Relaxed structures from a DFT study of RhZn (Pm-3m)

They can include metastable forms and reference structures, such as a clean host or a free molecule. Learned potentials proposed many of the starting structures, and made any amorphous part.

A crystal (RhZn), relaxed in rev-vdW-DF2:
2
Lattice="3.0029 0 0 0 3.0029 0 0 0 3.0029" pbc="T T T"
Rh 0 0 0
Zn 1.501 1.501 1.501
